Relaxed surfaces of Zn7Mo9Al20 (C2/m)

Miller indices refer to the conventional cell with roughly a = 40.3 Å, b = 5.3 Å, c = 4.9 Å, beta = 95.0°. A slab's termination, or an adsorbate's site, needn't be the most stable one. Unless it was free, the lattice is the bulk crystal's, which may come from another functional.

A (100) slab with H added as an adsorbate (40 Al, 1 H, 18 Mo and 14 Zn atoms), relaxed in r2SCAN with the first 56 atoms held:
73
Lattice="4.9189 5.3318 0 -4.9189 5.3318 0 0 0 32.5274" pbc="T T F"
Zn -4.016 5.332 5.853
Zn 0.903 5.332 5.853
Al -1.619 3.959 6.004
Al 3.3 3.959 6.004
Al -1.619 6.704 6.004
Al 3.3 6.704 6.004
Mo 0.801 2.666 6.231
Mo 0.801 7.998 6.231
Al -0.637 2.666 8.313
Al -3.09 4.008 8.259
Al 1.829 4.008 8.259
Mo -0.619 5.332 8.304
Mo 4.3 5.332 8.304
Al -3.09 6.655 8.259
Al 1.829 6.655 8.259
Al -0.637 7.998 8.313
Al 0.426 1.327 10.546
Mo -2.033 2.666 10.544
Al 0.426 4.004 10.546
Zn -2.05 5.332 10.531
Zn 2.869 5.332 10.531
Al 0.426 6.659 10.546
Mo -2.033 7.998 10.544
Al 0.426 9.336 10.546
Al -1.019 1.333 12.776
Zn 1.44 2.666 12.78
Al -1.019 3.999 12.776
Mo -3.479 5.332 12.775
Mo 1.44 5.332 12.775
Al -1.019 6.665 12.776
Zn 1.44 7.998 12.78
Al -1.019 9.33 12.776
Zn 0 0 15.014
Mo 0 2.666 15.014
Al -2.459 4 15.014
Al 2.459 4 15.014
Zn 0 5.332 15.014
Al -2.459 6.664 15.014
Al 2.459 6.664 15.014
Mo 0 7.998 15.014
Zn -1.44 2.666 17.248
Zn -1.44 7.998 17.248
Al 1.019 1.333 17.251
Al 1.019 3.999 17.251
Mo -1.44 5.332 17.252
Mo 3.479 5.332 17.252
Al 1.019 6.665 17.251
Al 1.019 9.33 17.251
Al -0.426 1.327 19.482
Mo 2.033 2.666 19.484
Al -0.426 4.004 19.482
Zn -2.869 5.332 19.496
Zn 2.05 5.332 19.496
Al -0.426 6.659 19.482
Mo 2.033 7.998 19.484
Al -0.426 9.336 19.482
Al 0.636 2.665 21.712
Al -1.82 4.004 21.743
Mo -4.301 5.323 21.731
Mo 0.614 5.341 21.725
Al 0.636 7.997 21.724
Al 3.09 4.013 21.772
Al -1.846 6.646 21.756
Al 3.082 6.662 21.756
Mo -0.802 2.666 23.773
Mo -0.767 8.041 23.829
Al -3.23 3.969 24.001
Al 1.595 3.956 24.017
Al -3.288 6.708 24.023
Al 1.616 6.709 24.057
Zn -0.888 5.355 24.18
Zn 3.932 5.367 24.16
H 0.085 9.135 25.024

A (100) slab with H added as an adsorbate (40 Al, 1 H, 18 Mo and 14 Zn atoms), relaxed in r2SCAN with the first 56 atoms held:
73
Lattice="4.9189 5.3318 0 -4.9189 5.3318 0 0 0 32.5274" pbc="T T F"
Zn -4.016 5.332 5.853
Zn 0.903 5.332 5.853
Al -1.619 3.959 6.004
Al 3.3 3.959 6.004
Al -1.619 6.704 6.004
Al 3.3 6.704 6.004
Mo 0.801 2.666 6.231
Mo 0.801 7.998 6.231
Al -0.637 2.666 8.313
Al -3.09 4.008 8.259
Al 1.829 4.008 8.259
Mo -0.619 5.332 8.304
Mo 4.3 5.332 8.304
Al -3.09 6.655 8.259
Al 1.829 6.655 8.259
Al -0.637 7.998 8.313
Al 0.426 1.327 10.546
Mo -2.033 2.666 10.544
Al 0.426 4.004 10.546
Zn -2.05 5.332 10.531
Zn 2.869 5.332 10.531
Al 0.426 6.659 10.546
Mo -2.033 7.998 10.544
Al 0.426 9.336 10.546
Al -1.019 1.333 12.776
Zn 1.44 2.666 12.78
Al -1.019 3.999 12.776
Mo -3.479 5.332 12.775
Mo 1.44 5.332 12.775
Al -1.019 6.665 12.776
Zn 1.44 7.998 12.78
Al -1.019 9.33 12.776
Zn 0 0 15.014
Mo 0 2.666 15.014
Al -2.459 4 15.014
Al 2.459 4 15.014
Zn 0 5.332 15.014
Al -2.459 6.664 15.014
Al 2.459 6.664 15.014
Mo 0 7.998 15.014
Zn -1.44 2.666 17.248
Zn -1.44 7.998 17.248
Al 1.019 1.333 17.251
Al 1.019 3.999 17.251
Mo -1.44 5.332 17.252
Mo 3.479 5.332 17.252
Al 1.019 6.665 17.251
Al 1.019 9.33 17.251
Al -0.426 1.327 19.482
Mo 2.033 2.666 19.484
Al -0.426 4.004 19.482
Zn -2.869 5.332 19.496
Zn 2.05 5.332 19.496
Al -0.426 6.659 19.482
Mo 2.033 7.998 19.484
Al -0.426 9.336 19.482
Al 0.639 2.658 21.727
Mo -4.297 5.321 21.73
Mo 0.617 5.326 21.72
Al 0.633 7.985 21.701
Al -1.829 4.007 21.762
Al 3.088 4.004 21.759
Al -1.833 6.649 21.765
Al 3.085 6.654 21.776
Mo -0.799 2.697 23.815
Mo -0.792 7.986 23.791
Al -3.375 3.945 24.007
Al 1.641 3.959 24.017
Al -3.269 6.706 24.048
Al 1.643 6.707 24.06
Zn 4.007 5.335 24.151
Zn -0.733 5.399 24.222
H -1.621 3.921 24.899

A (100) slab with N added as an adsorbate (40 Al, 18 Mo, 1 N and 14 Zn atoms), relaxed in r2SCAN with the first 56 atoms held:
73
Lattice="4.9189 5.3318 0 -4.9189 5.3318 0 0 0 32.5274" pbc="T T F"
Zn -4.016 5.332 5.853
Zn 0.903 5.332 5.853
Al -1.619 3.959 6.004
Al 3.3 3.959 6.004
Al -1.619 6.704 6.004
Al 3.3 6.704 6.004
Mo 0.801 2.666 6.231
Mo 0.801 7.998 6.231
Al -0.637 2.666 8.313
Al -3.09 4.008 8.259
Al 1.829 4.008 8.259
Mo -0.619 5.332 8.304
Mo 4.3 5.332 8.304
Al -3.09 6.655 8.259
Al 1.829 6.655 8.259
Al -0.637 7.998 8.313
Al 0.426 1.327 10.546
Mo -2.033 2.666 10.544
Al 0.426 4.004 10.546
Zn -2.05 5.332 10.531
Zn 2.869 5.332 10.531
Al 0.426 6.659 10.546
Mo -2.033 7.998 10.544
Al 0.426 9.336 10.546
Al -1.019 1.333 12.776
Zn 1.44 2.666 12.78
Al -1.019 3.999 12.776
Mo -3.479 5.332 12.775
Mo 1.44 5.332 12.775
Al -1.019 6.665 12.776
Zn 1.44 7.998 12.78
Al -1.019 9.33 12.776
Zn 0 0 15.014
Mo 0 2.666 15.014
Al -2.459 4 15.014
Al 2.459 4 15.014
Zn 0 5.332 15.014
Al -2.459 6.664 15.014
Al 2.459 6.664 15.014
Mo 0 7.998 15.014
Zn -1.44 2.666 17.248
Zn -1.44 7.998 17.248
Al 1.019 1.333 17.251
Al 1.019 3.999 17.251
Mo -1.44 5.332 17.252
Mo 3.479 5.332 17.252
Al 1.019 6.665 17.251
Al 1.019 9.33 17.251
Al -0.426 1.327 19.482
Mo 2.033 2.666 19.484
Al -0.426 4.004 19.482
Zn -2.869 5.332 19.496
Zn 2.05 5.332 19.496
Al -0.426 6.659 19.482
Mo 2.033 7.998 19.484
Al -0.426 9.336 19.482
Al 0.636 2.663 21.724
Al -1.826 4.007 21.731
Al 3.068 4.014 21.743
Mo -4.319 5.321 21.72
Mo 0.622 5.341 21.747
Al 0.665 7.999 21.689
Al 3.085 6.65 21.771
Al -1.845 6.657 21.793
Mo -0.817 2.686 23.775
Mo -0.805 8.135 23.878
Al -3.206 4.006 24.002
Al 1.621 6.785 24.048
Al 1.37 4.009 24.148
Al -3.4 6.675 24.064
Zn -0.928 5.437 24.222
Zn 4.083 5.517 24.384
N 3.062 3.839 24.947

A (100) slab with N added as an adsorbate (40 Al, 18 Mo, 1 N and 14 Zn atoms), relaxed in r2SCAN with the first 56 atoms held:
73
Lattice="4.9189 5.3318 0 -4.9189 5.3318 0 0 0 32.5274" pbc="T T F"
Zn -4.016 5.332 5.853
Zn 0.903 5.332 5.853
Al -1.619 3.959 6.004
Al 3.3 3.959 6.004
Al -1.619 6.704 6.004
Al 3.3 6.704 6.004
Mo 0.801 2.666 6.231
Mo 0.801 7.998 6.231
Al -0.637 2.666 8.313
Al -3.09 4.008 8.259
Al 1.829 4.008 8.259
Mo -0.619 5.332 8.304
Mo 4.3 5.332 8.304
Al -3.09 6.655 8.259
Al 1.829 6.655 8.259
Al -0.637 7.998 8.313
Al 0.426 1.327 10.546
Mo -2.033 2.666 10.544
Al 0.426 4.004 10.546
Zn -2.05 5.332 10.531
Zn 2.869 5.332 10.531
Al 0.426 6.659 10.546
Mo -2.033 7.998 10.544
Al 0.426 9.336 10.546
Al -1.019 1.333 12.776
Zn 1.44 2.666 12.78
Al -1.019 3.999 12.776
Mo -3.479 5.332 12.775
Mo 1.44 5.332 12.775
Al -1.019 6.665 12.776
Zn 1.44 7.998 12.78
Al -1.019 9.33 12.776
Zn 0 0 15.014
Mo 0 2.666 15.014
Al -2.459 4 15.014
Al 2.459 4 15.014
Zn 0 5.332 15.014
Al -2.459 6.664 15.014
Al 2.459 6.664 15.014
Mo 0 7.998 15.014
Zn -1.44 2.666 17.248
Zn -1.44 7.998 17.248
Al 1.019 1.333 17.251
Al 1.019 3.999 17.251
Mo -1.44 5.332 17.252
Mo 3.479 5.332 17.252
Al 1.019 6.665 17.251
Al 1.019 9.33 17.251
Al -0.426 1.327 19.482
Mo 2.033 2.666 19.484
Al -0.426 4.004 19.482
Zn -2.869 5.332 19.496
Zn 2.05 5.332 19.496
Al -0.426 6.659 19.482
Mo 2.033 7.998 19.484
Al -0.426 9.336 19.482
Mo -4.313 5.34 21.711
Mo 0.621 5.325 21.733
Al 3.071 6.641 21.722
Al -1.81 6.659 21.733
Al 0.64 8.001 21.716
Al 0.688 2.667 21.753
Al -1.853 4.023 21.795
Al 3.086 4.006 21.766
Mo -0.804 8 23.782
Mo -0.695 2.745 23.914
Al -3.182 6.62 24.008
Al 1.65 6.747 24.02
Al -3.412 3.979 24.07
Al 1.781 3.974 24.177
Zn 4.045 5.37 24.196
Zn -0.833 5.46 24.381
N 0.123 3.805 25.131

A (100) slab (40 Al, 18 Mo and 14 Zn atoms), relaxed in HSE06+D4 with the first 56 atoms held:
72
Lattice="4.9189 5.3318 0 -4.9189 5.3318 0 0 0 32.5274" pbc="T T F"
Zn -4.016 5.332 5.853
Zn 0.903 5.332 5.853
Al -1.619 3.959 6.004
Al 3.3 3.959 6.004
Al -1.619 6.704 6.004
Al 3.3 6.704 6.004
Mo 0.801 2.666 6.231
Mo 0.801 7.998 6.231
Al -0.637 2.666 8.313
Al -3.09 4.008 8.259
Al 1.829 4.008 8.259
Mo -0.619 5.332 8.304
Mo 4.3 5.332 8.304
Al -3.09 6.655 8.259
Al 1.829 6.655 8.259
Al -0.637 7.998 8.313
Al 0.426 1.327 10.546
Mo -2.033 2.666 10.544
Al 0.426 4.004 10.546
Zn -2.05 5.332 10.531
Zn 2.869 5.332 10.531
Al 0.426 6.659 10.546
Mo -2.033 7.998 10.544
Al 0.426 9.336 10.546
Al -1.019 1.333 12.776
Zn 1.44 2.666 12.78
Al -1.019 3.999 12.776
Mo -3.479 5.332 12.775
Mo 1.44 5.332 12.775
Al -1.019 6.665 12.776
Zn 1.44 7.998 12.78
Al -1.019 9.33 12.776
Zn 0 0 15.014
Mo 0 2.666 15.014
Al -2.459 4 15.014
Al 2.459 4 15.014
Zn 0 5.332 15.014
Al -2.459 6.664 15.014
Al 2.459 6.664 15.014
Mo 0 7.998 15.014
Zn -1.44 2.666 17.248
Zn -1.44 7.998 17.248
Al 1.019 1.333 17.251
Al 1.019 3.999 17.251
Mo -1.44 5.332 17.252
Mo 3.479 5.332 17.252
Al 1.019 6.665 17.251
Al 1.019 9.33 17.251
Al -0.426 1.327 19.482
Mo 2.033 2.666 19.484
Al -0.426 4.004 19.482
Zn -2.869 5.332 19.496
Zn 2.05 5.332 19.496
Al -0.426 6.659 19.482
Mo 2.033 7.998 19.484
Al -0.426 9.336 19.482
Al 0.636 2.666 21.676
Al -1.825 4.007 21.744
Al 3.094 4.007 21.744
Mo -4.3 5.332 21.701
Mo 0.619 5.332 21.701
Al -1.825 6.657 21.744
Al 3.094 6.657 21.744
Al 0.636 7.998 21.676
Mo -0.796 2.666 23.733
Mo -0.796 7.998 23.733
Al -3.298 3.94 23.971
Al 1.62 3.94 23.971
Al -3.298 6.723 23.971
Al 1.62 6.723 23.971
Zn -0.901 5.332 24.141
Zn 4.018 5.332 24.141

A (100) slab with H added as an adsorbate (40 Al, 1 H, 18 Mo and 14 Zn atoms), relaxed in HSE06+D4 with the first 56 atoms held:
73
Lattice="4.9189 5.3318 0 -4.9189 5.3318 0 0 0 32.5274" pbc="T T F"
Zn -4.016 5.332 5.853
Zn 0.903 5.332 5.853
Al -1.619 3.959 6.004
Al 3.3 3.959 6.004
Al -1.619 6.704 6.004
Al 3.3 6.704 6.004
Mo 0.801 2.666 6.231
Mo 0.801 7.998 6.231
Al -0.637 2.666 8.313
Al -3.09 4.008 8.259
Al 1.829 4.008 8.259
Mo -0.619 5.332 8.304
Mo 4.3 5.332 8.304
Al -3.09 6.655 8.259
Al 1.829 6.655 8.259
Al -0.637 7.998 8.313
Al 0.426 1.327 10.546
Mo -2.033 2.666 10.544
Al 0.426 4.004 10.546
Zn -2.05 5.332 10.531
Zn 2.869 5.332 10.531
Al 0.426 6.659 10.546
Mo -2.033 7.998 10.544
Al 0.426 9.336 10.546
Al -1.019 1.333 12.776
Zn 1.44 2.666 12.78
Al -1.019 3.999 12.776
Mo -3.479 5.332 12.775
Mo 1.44 5.332 12.775
Al -1.019 6.665 12.776
Zn 1.44 7.998 12.78
Al -1.019 9.33 12.776
Zn 0 0 15.014
Mo 0 2.666 15.014
Al -2.459 4 15.014
Al 2.459 4 15.014
Zn 0 5.332 15.014
Al -2.459 6.664 15.014
Al 2.459 6.664 15.014
Mo 0 7.998 15.014
Zn -1.44 2.666 17.248
Zn -1.44 7.998 17.248
Al 1.019 1.333 17.251
Al 1.019 3.999 17.251
Mo -1.44 5.332 17.252
Mo 3.479 5.332 17.252
Al 1.019 6.665 17.251
Al 1.019 9.33 17.251
Al -0.426 1.327 19.482
Mo 2.033 2.666 19.484
Al -0.426 4.004 19.482
Zn -2.869 5.332 19.496
Zn 2.05 5.332 19.496
Al -0.426 6.659 19.482
Mo 2.033 7.998 19.484
Al -0.426 9.336 19.482
Al 0.633 2.662 21.676
Al -1.817 3.997 21.716
Al 3.094 4.01 21.743
Mo -4.302 5.321 21.706
Mo 0.613 5.34 21.703
Al -1.847 6.643 21.727
Al 3.084 6.662 21.729
Al 0.633 7.995 21.686
Mo -0.804 2.663 23.717
Mo -0.767 8.038 23.769
Al -3.235 3.965 23.944
Al 1.599 3.941 23.955
Al -3.288 6.711 23.967
Al 1.614 6.72 24
Zn 3.944 5.356 24.138
Zn -0.883 5.354 24.156
H 0.1 9.077 24.986

A (100) slab with N added as an adsorbate (40 Al, 18 Mo, 1 N and 14 Zn atoms), relaxed in HSE06+D4 with the first 56 atoms held:
73
Lattice="4.9189 5.3318 0 -4.9189 5.3318 0 0 0 32.5274" pbc="T T F"
Zn -4.016 5.332 5.853
Zn 0.903 5.332 5.853
Al -1.619 3.959 6.004
Al 3.3 3.959 6.004
Al -1.619 6.704 6.004
Al 3.3 6.704 6.004
Mo 0.801 2.666 6.231
Mo 0.801 7.998 6.231
Al -0.637 2.666 8.313
Al -3.09 4.008 8.259
Al 1.829 4.008 8.259
Mo -0.619 5.332 8.304
Mo 4.3 5.332 8.304
Al -3.09 6.655 8.259
Al 1.829 6.655 8.259
Al -0.637 7.998 8.313
Al 0.426 1.327 10.546
Mo -2.033 2.666 10.544
Al 0.426 4.004 10.546
Zn -2.05 5.332 10.531
Zn 2.869 5.332 10.531
Al 0.426 6.659 10.546
Mo -2.033 7.998 10.544
Al 0.426 9.336 10.546
Al -1.019 1.333 12.776
Zn 1.44 2.666 12.78
Al -1.019 3.999 12.776
Mo -3.479 5.332 12.775
Mo 1.44 5.332 12.775
Al -1.019 6.665 12.776
Zn 1.44 7.998 12.78
Al -1.019 9.33 12.776
Zn 0 0 15.014
Mo 0 2.666 15.014
Al -2.459 4 15.014
Al 2.459 4 15.014
Zn 0 5.332 15.014
Al -2.459 6.664 15.014
Al 2.459 6.664 15.014
Mo 0 7.998 15.014
Zn -1.44 2.666 17.248
Zn -1.44 7.998 17.248
Al 1.019 1.333 17.251
Al 1.019 3.999 17.251
Mo -1.44 5.332 17.252
Mo 3.479 5.332 17.252
Al 1.019 6.665 17.251
Al 1.019 9.33 17.251
Al -0.426 1.327 19.482
Mo 2.033 2.666 19.484
Al -0.426 4.004 19.482
Zn -2.869 5.332 19.496
Zn 2.05 5.332 19.496
Al -0.426 6.659 19.482
Mo 2.033 7.998 19.484
Al -0.426 9.336 19.482
Al 0.669 7.997 21.649
Al 0.63 2.659 21.684
Al -1.825 4.001 21.704
Al 3.069 4.011 21.719
Mo -4.322 5.316 21.693
Mo 0.622 5.341 21.722
Al 3.088 6.646 21.74
Al -1.848 6.657 21.767
Mo -0.82 2.676 23.71
Mo -0.801 8.129 23.824
Al -3.201 3.995 23.961
Al -3.433 6.666 24.012
Al 1.626 6.791 23.998
Al 1.357 3.992 24.07
Zn -0.939 5.433 24.209
Zn 4.049 5.513 24.344
N 3.044 3.788 24.871
